Relaxed structures from a DFT study of SiCl2SiCl3 adsorbed on Si-terminated IrSi(011) (axes b < a < c)

They can include metastable forms and reference structures, such as a clean host or a free molecule. Learned potentials proposed many of the starting structures, and made any amorphous part.

A slab (Cl5Ir48Si50), relaxed in rev-vdW-DF2 with the first 48 atoms held:
103
Lattice="13.176 0 0 -5.5698 11.9409 0 0 0 25" pbc="T T F"
Si 6.923 2.416 6
Si -0.296 2.818 6
Si 2.237 5.401 6
Si 8.194 5.803 6
Si -2.449 8.386 6
Si 3.507 8.788 6
Si 6.04 11.371 6
Si -1.179 11.774 6
Ir 0.398 0.6 6.788
Ir 4.62 2.107 6.788
Ir 8.888 3.585 6.788
Ir -0.066 5.092 6.788
Ir 4.201 6.571 6.788
Ir 8.423 8.078 6.788
Ir -0.485 9.556 6.788
Ir 3.737 11.063 6.788
Ir 6.696 0.194 7.05
Ir 10.963 1.672 7.05
Ir 2.009 3.179 7.05
Ir 6.277 4.657 7.05
Ir -2.677 6.164 7.05
Ir 1.59 7.643 7.05
Ir 5.812 9.15 7.05
Ir -3.096 10.628 7.05
Si 2.703 0.961 7.837
Si 8.66 1.364 7.837
Si 11.193 3.947 7.837
Si 3.973 4.349 7.837
Si 6.506 6.932 7.837
Si -0.713 7.334 7.837
Si 1.82 9.917 7.837
Si 7.777 10.319 7.837
Si 12.434 0.724 8.916
Si 5.215 1.126 8.916
Si 7.747 3.709 8.916
Si 0.528 4.111 8.916
Si 3.061 6.694 8.916
Si 9.018 7.096 8.916
Si -1.625 9.68 8.916
Si 4.331 10.082 8.916
Ir 10.131 0.415 9.704
Ir 1.222 1.894 9.704
Ir 5.444 3.401 9.704
Ir 9.712 4.879 9.704
Ir 0.758 6.386 9.704
Ir 5.025 7.864 9.704
Ir -3.929 9.371 9.704
Ir 0.339 10.849 9.704
Ir 7.528 1.507 9.913
Ir 7.113 5.953 9.916
Ir -1.85 7.486 9.901
Ir 2.428 8.947 9.909
Ir 6.631 10.45 9.905
Ir -2.268 11.917 9.891
Ir -1.357 3.011 9.959
Ir 2.835 4.47 9.974
Si 3.519 2.249 10.715
Si -1.18 5.293 10.679
Si 4.838 5.632 10.745
Si 7.313 8.24 10.745
Si 0.135 8.629 10.733
Si 2.631 11.228 10.736
Si -4.569 11.61 10.73
Si 9.511 2.643 10.752
Si 0.151 2.09 11.885
Si 6.134 2.506 11.88
Si 8.579 5.104 11.885
Si 1.457 5.446 11.864
Si 3.911 8.098 11.883
Si -3.243 8.43 11.878
Si -0.78 11.096 11.866
Si 5.258 11.444 11.885
Ir -2.511 6.202 12.524
Ir -3.087 10.78 12.506
Ir 6.834 0.284 12.567
Ir 10.979 1.831 12.588
Ir 6.293 4.824 12.632
Ir 1.594 7.8 12.569
Ir 5.966 9.229 12.595
Ir 4.163 1.342 12.765
Ir 8.371 2.867 12.817
Ir 3.684 5.845 12.776
Ir 8.004 7.3 12.798
Ir -1.004 8.848 12.787
Ir 3.305 10.287 12.793
Ir 7.514 11.826 12.794
Ir 2.084 3.239 12.862
Ir -0.52 4.272 12.87
Si 9.09 0.625 13.404
Si 4.427 3.602 13.439
Si -0.303 6.619 13.366
Si 5.653 7.019 13.421
Si 8.227 9.584 13.417
Si 0.974 10.005 13.401
Si 10.326 4.021 13.461
Si 1.916 0.926 13.672
Si 0.839 3.8 14.746
Cl 2.177 0.764 15.767
Cl 11.87 0.853 16.022
Cl 1.584 5.328 15.979
Si -0.537 2.734 16.385
Cl 10.958 3.982 16.535
Cl 0.312 2.718 18.253

A slab (Cl5Ir48Si50), relaxed in rev-vdW-DF2 with the first 48 atoms held:
103
Lattice="13.176 0 0 -5.5698 11.9409 0 0 0 25" pbc="T T F"
Si 6.923 2.416 6
Si -0.296 2.818 6
Si 2.237 5.401 6
Si 8.194 5.803 6
Si -2.449 8.386 6
Si 3.507 8.788 6
Si 6.04 11.371 6
Si -1.179 11.774 6
Ir 0.398 0.6 6.788
Ir 4.62 2.107 6.788
Ir 8.888 3.585 6.788
Ir -0.066 5.092 6.788
Ir 4.201 6.571 6.788
Ir 8.423 8.078 6.788
Ir -0.485 9.556 6.788
Ir 3.737 11.063 6.788
Ir 6.696 0.194 7.05
Ir 10.963 1.672 7.05
Ir 2.009 3.179 7.05
Ir 6.277 4.657 7.05
Ir -2.677 6.164 7.05
Ir 1.59 7.643 7.05
Ir 5.812 9.15 7.05
Ir -3.096 10.628 7.05
Si 2.703 0.961 7.837
Si 8.66 1.364 7.837
Si 11.193 3.947 7.837
Si 3.973 4.349 7.837
Si 6.506 6.932 7.837
Si -0.713 7.334 7.837
Si 1.82 9.917 7.837
Si 7.777 10.319 7.837
Si 12.434 0.724 8.916
Si 5.215 1.126 8.916
Si 7.747 3.709 8.916
Si 0.528 4.111 8.916
Si 3.061 6.694 8.916
Si 9.018 7.096 8.916
Si -1.625 9.68 8.916
Si 4.331 10.082 8.916
Ir 10.131 0.415 9.704
Ir 1.222 1.894 9.704
Ir 5.444 3.401 9.704
Ir 9.712 4.879 9.704
Ir 0.758 6.386 9.704
Ir 5.025 7.864 9.704
Ir -3.929 9.371 9.704
Ir 0.339 10.849 9.704
Ir 7.528 1.506 9.912
Ir -1.375 2.978 9.907
Ir 2.834 4.484 9.908
Ir 7.111 5.958 9.905
Ir -1.849 7.473 9.912
Ir 2.434 8.956 9.917
Ir -2.257 11.931 9.91
Ir 6.64 10.447 9.981
Si 9.509 2.656 10.745
Si -1.175 5.256 10.744
Si 4.822 5.633 10.726
Si 7.327 8.227 10.736
Si 0.132 8.623 10.74
Si 2.63 11.232 10.736
Si -4.528 11.609 10.734
Si 3.512 2.274 10.751
Si 0.122 2.157 11.886
Si 6.143 2.492 11.883
Si 8.605 5.142 11.879
Si 1.45 5.485 11.88
Si 3.947 8.12 11.883
Si -3.215 8.486 11.872
Si -0.766 11.108 11.879
Si 5.262 11.474 11.872
Ir 6.86 0.282 12.58
Ir 10.992 1.867 12.589
Ir 2.17 3.284 12.606
Ir 6.303 4.825 12.572
Ir -2.531 6.277 12.588
Ir 1.623 7.826 12.569
Ir -3.055 10.818 12.601
Ir 4.205 1.352 12.81
Ir 8.381 2.891 12.808
Ir -0.488 4.346 12.811
Ir 3.699 5.868 12.769
Ir 7.988 7.341 12.807
Ir -0.984 8.857 12.813
Ir 5.921 9.296 12.828
Ir 3.313 10.314 12.826
Ir 7.505 11.837 12.769
Si 9.098 0.667 13.403
Si 1.86 1.065 13.416
Si 4.426 3.633 13.419
Si 10.354 4.058 13.417
Si -0.263 6.625 13.414
Si 8.287 9.608 13.434
Si 0.983 10.018 13.405
Si 5.686 6.96 13.476
Si 5.615 9.465 15.084
Cl 5.346 7.36 15.843
Cl 7.412 9.939 16.159
Cl 9.521 0.54 16.385
Cl 2.169 9.632 16.496
Si 4.069 10.419 16.614
Cl 4.72 10.076 18.532

A slab (Cl5Ir48Si50), relaxed in rev-vdW-DF2 with the first 48 atoms held:
103
Lattice="13.176 0 0 -5.5698 11.9409 0 0 0 25" pbc="T T F"
Si 6.923 2.416 6
Si -0.296 2.818 6
Si 2.237 5.401 6
Si 8.194 5.803 6
Si -2.449 8.386 6
Si 3.507 8.788 6
Si 6.04 11.371 6
Si -1.179 11.774 6
Ir 0.398 0.6 6.788
Ir 4.62 2.107 6.788
Ir 8.888 3.585 6.788
Ir -0.066 5.092 6.788
Ir 4.201 6.571 6.788
Ir 8.423 8.078 6.788
Ir -0.485 9.556 6.788
Ir 3.737 11.063 6.788
Ir 6.696 0.194 7.05
Ir 10.963 1.672 7.05
Ir 2.009 3.179 7.05
Ir 6.277 4.657 7.05
Ir -2.677 6.164 7.05
Ir 1.59 7.643 7.05
Ir 5.812 9.15 7.05
Ir -3.096 10.628 7.05
Si 2.703 0.961 7.837
Si 8.66 1.364 7.837
Si 11.193 3.947 7.837
Si 3.973 4.349 7.837
Si 6.506 6.932 7.837
Si -0.713 7.334 7.837
Si 1.82 9.917 7.837
Si 7.777 10.319 7.837
Si 12.434 0.724 8.916
Si 5.215 1.126 8.916
Si 7.747 3.709 8.916
Si 0.528 4.111 8.916
Si 3.061 6.694 8.916
Si 9.018 7.096 8.916
Si -1.625 9.68 8.916
Si 4.331 10.082 8.916
Ir 10.131 0.415 9.704
Ir 1.222 1.894 9.704
Ir 5.444 3.401 9.704
Ir 9.712 4.879 9.704
Ir 0.758 6.386 9.704
Ir 5.025 7.864 9.704
Ir -3.929 9.371 9.704
Ir 0.339 10.849 9.704
Ir 7.519 1.497 9.904
Ir 2.837 4.489 9.897
Ir 7.112 5.962 9.914
Ir -1.854 7.476 9.901
Ir 2.425 8.943 9.916
Ir -2.25 11.935 9.911
Ir 11.782 2.961 9.967
Ir 6.665 10.491 9.955
Si 3.523 2.273 10.74
Si 9.481 2.655 10.727
Si -1.182 5.271 10.722
Si 4.819 5.63 10.739
Si 7.314 8.241 10.74
Si 0.129 8.62 10.743
Si 2.623 11.228 10.726
Si -4.513 11.611 10.706
Si 0.104 2.114 11.864
Si 6.14 2.489 11.888
Si 8.608 5.114 11.889
Si 1.444 5.481 11.878
Si 3.901 8.09 11.884
Si -3.247 8.464 11.879
Si -0.81 11.081 11.888
Si 5.22 11.452 11.863
Ir 2.163 3.268 12.536
Ir 6.822 0.272 12.564
Ir 6.302 4.812 12.583
Ir -2.524 6.256 12.566
Ir 1.594 7.808 12.596
Ir 5.947 9.218 12.571
Ir -3.132 10.808 12.58
Ir -0.502 4.303 12.749
Ir 4.174 1.33 12.809
Ir 8.414 2.866 12.803
Ir 3.684 5.845 12.797
Ir 7.993 7.295 12.8
Ir -1.016 8.841 12.796
Ir 3.288 10.287 12.781
Ir 7.444 11.79 12.823
Ir 11.026 1.785 12.88
Si 9.033 0.607 13.435
Si 4.404 3.61 13.413
Si -0.283 6.582 13.412
Si 5.657 7.008 13.407
Si 8.208 9.562 13.428
Si 0.954 10.001 13.412
Si 1.855 1.059 13.47
Si 10.364 4.068 13.474
Si 12.067 1.008 14.842
Cl 0.98 1.596 15.64
Cl 10.514 4.313 15.982
Cl 6.127 11.188 15.976
Si 10.895 2.252 16.523
Cl 8.971 1.48 16.661
Cl 11.675 2.403 18.422

A slab (Cl5Ir48Si50), relaxed in rev-vdW-DF2 with the first 48 atoms held:
103
Lattice="13.176 0 0 -5.5698 11.9409 0 0 0 25" pbc="T T F"
Si 6.923 2.416 6
Si -0.296 2.818 6
Si 2.237 5.401 6
Si 8.194 5.803 6
Si -2.449 8.386 6
Si 3.507 8.788 6
Si 6.04 11.371 6
Si -1.179 11.774 6
Ir 0.398 0.6 6.788
Ir 4.62 2.107 6.788
Ir 8.888 3.585 6.788
Ir -0.066 5.092 6.788
Ir 4.201 6.571 6.788
Ir 8.423 8.078 6.788
Ir -0.485 9.556 6.788
Ir 3.737 11.063 6.788
Ir 6.696 0.194 7.05
Ir 10.963 1.672 7.05
Ir 2.009 3.179 7.05
Ir 6.277 4.657 7.05
Ir -2.677 6.164 7.05
Ir 1.59 7.643 7.05
Ir 5.812 9.15 7.05
Ir -3.096 10.628 7.05
Si 2.703 0.961 7.837
Si 8.66 1.364 7.837
Si 11.193 3.947 7.837
Si 3.973 4.349 7.837
Si 6.506 6.932 7.837
Si -0.713 7.334 7.837
Si 1.82 9.917 7.837
Si 7.777 10.319 7.837
Si 12.434 0.724 8.916
Si 5.215 1.126 8.916
Si 7.747 3.709 8.916
Si 0.528 4.111 8.916
Si 3.061 6.694 8.916
Si 9.018 7.096 8.916
Si -1.625 9.68 8.916
Si 4.331 10.082 8.916
Ir 10.131 0.415 9.704
Ir 1.222 1.894 9.704
Ir 5.444 3.401 9.704
Ir 9.712 4.879 9.704
Ir 0.758 6.386 9.704
Ir 5.025 7.864 9.704
Ir -3.929 9.371 9.704
Ir 0.339 10.849 9.704
Ir 7.516 1.496 9.903
Ir -1.38 2.973 9.928
Ir 2.836 4.49 9.902
Ir 7.115 5.97 9.918
Ir -1.853 7.474 9.911
Ir 2.426 8.94 9.906
Ir 6.654 10.465 9.933
Ir -2.261 11.926 9.904
Si 3.502 2.275 10.725
Si 9.482 2.666 10.703
Si -1.178 5.262 10.727
Si 4.821 5.633 10.738
Si 0.138 8.617 10.735
Si 2.622 11.225 10.723
Si -4.568 11.626 10.746
Si 7.308 8.241 10.767
Si 0.164 2.087 11.888
Si 6.147 2.485 11.884
Si 8.597 5.123 11.884
Si 1.463 5.469 11.883
Si 3.927 8.091 11.88
Si -3.251 8.461 11.886
Si -0.79 11.072 11.872
Si 5.258 11.419 11.855
Ir -3.132 10.823 12.523
Ir 6.843 0.261 12.578
Ir 11.019 1.807 12.605
Ir 2.171 3.243 12.567
Ir 6.305 4.813 12.586
Ir -2.526 6.248 12.589
Ir 1.606 7.808 12.59
Ir 5.97 9.232 12.621
Ir 4.191 1.311 12.746
Ir 3.312 10.282 12.748
Ir 8.397 2.843 12.785
Ir -0.49 4.301 12.758
Ir 3.698 5.849 12.799
Ir 8.005 7.308 12.833
Ir -1.012 8.843 12.78
Ir 7.494 11.831 13.036
Si 4.408 3.596 13.408
Si 10.34 4.043 13.41
Si -0.277 6.59 13.39
Si 5.666 7.006 13.426
Si 0.972 9.998 13.406
Si 9.068 0.613 13.469
Si 8.223 9.587 13.476
Si 1.952 1.037 13.668
Si 11.812 1.016 14.655
Cl 9.893 0.232 15.673
Cl 2.157 1.012 15.768
Cl 0.439 4.007 16.173
Cl 10.339 3.791 16.319
Si -1.076 2.635 16.37
Cl 12.198 1.788 18.235

A slab (Cl5Ir48Si50), relaxed in rev-vdW-DF2 with the first 48 atoms held:
103
Lattice="13.176 0 0 -5.5698 11.9409 0 0 0 25" pbc="T T F"
Si 6.923 2.416 6
Si -0.296 2.818 6
Si 2.237 5.401 6
Si 8.194 5.803 6
Si -2.449 8.386 6
Si 3.507 8.788 6
Si 6.04 11.371 6
Si -1.179 11.774 6
Ir 0.398 0.6 6.788
Ir 4.62 2.107 6.788
Ir 8.888 3.585 6.788
Ir -0.066 5.092 6.788
Ir 4.201 6.571 6.788
Ir 8.423 8.078 6.788
Ir -0.485 9.556 6.788
Ir 3.737 11.063 6.788
Ir 6.696 0.194 7.05
Ir 10.963 1.672 7.05
Ir 2.009 3.179 7.05
Ir 6.277 4.657 7.05
Ir -2.677 6.164 7.05
Ir 1.59 7.643 7.05
Ir 5.812 9.15 7.05
Ir -3.096 10.628 7.05
Si 2.703 0.961 7.837
Si 8.66 1.364 7.837
Si 11.193 3.947 7.837
Si 3.973 4.349 7.837
Si 6.506 6.932 7.837
Si -0.713 7.334 7.837
Si 1.82 9.917 7.837
Si 7.777 10.319 7.837
Si 12.434 0.724 8.916
Si 5.215 1.126 8.916
Si 7.747 3.709 8.916
Si 0.528 4.111 8.916
Si 3.061 6.694 8.916
Si 9.018 7.096 8.916
Si -1.625 9.68 8.916
Si 4.331 10.082 8.916
Ir 10.131 0.415 9.704
Ir 1.222 1.894 9.704
Ir 5.444 3.401 9.704
Ir 9.712 4.879 9.704
Ir 0.758 6.386 9.704
Ir 5.025 7.864 9.704
Ir -3.929 9.371 9.704
Ir 0.339 10.849 9.704
Ir 7.524 1.502 9.904
Ir 2.84 4.493 9.905
Ir 7.115 5.964 9.912
Ir -1.851 7.477 9.909
Ir 2.425 8.943 9.911
Ir 6.646 10.471 9.918
Ir -2.261 11.935 9.915
Ir 11.788 2.966 9.979
Si 3.52 2.275 10.745
Si 9.491 2.658 10.735
Si -1.191 5.281 10.742
Si 4.82 5.638 10.744
Si 7.318 8.245 10.745
Si 2.633 11.23 10.725
Si 0.134 8.622 10.752
Si -4.549 11.606 10.752
Si 0.121 2.159 11.87
Si 6.155 2.519 11.877
Si 8.629 5.155 11.88
Si 1.459 5.509 11.887
Si 3.926 8.123 11.882
Si -3.223 8.492 11.882
Si -0.777 11.107 11.885
Si 5.281 11.51 11.889
Ir 6.847 0.3 12.562
Ir 2.183 3.295 12.57
Ir 6.324 4.848 12.585
Ir -2.514 6.292 12.611
Ir 1.626 7.838 12.607
Ir 5.974 9.266 12.579
Ir -3.072 10.822 12.604
Ir 4.215 1.367 12.815
Ir 8.415 2.901 12.796
Ir -0.487 4.352 12.774
Ir 3.707 5.88 12.812
Ir 8.009 7.333 12.816
Ir -0.985 8.867 12.813
Ir 3.327 10.327 12.778
Ir 7.519 11.846 12.846
Ir 11.069 1.862 12.901
Si 9.06 0.655 13.408
Si 1.894 1.079 13.4
Si 4.436 3.649 13.415
Si -0.259 6.621 13.427
Si 5.681 7.047 13.411
Si 8.231 9.606 13.426
Si 0.99 10.033 13.41
Si 10.335 4.128 13.521
Si 11.657 1.988 15.108
Cl 0.355 2.429 15.943
Cl 10.503 3.807 15.903
Cl 8.755 0.345 16.292
Cl 6.038 10.561 16.555
Si 10.8 0.5 16.718
Cl 10.974 1.145 18.655
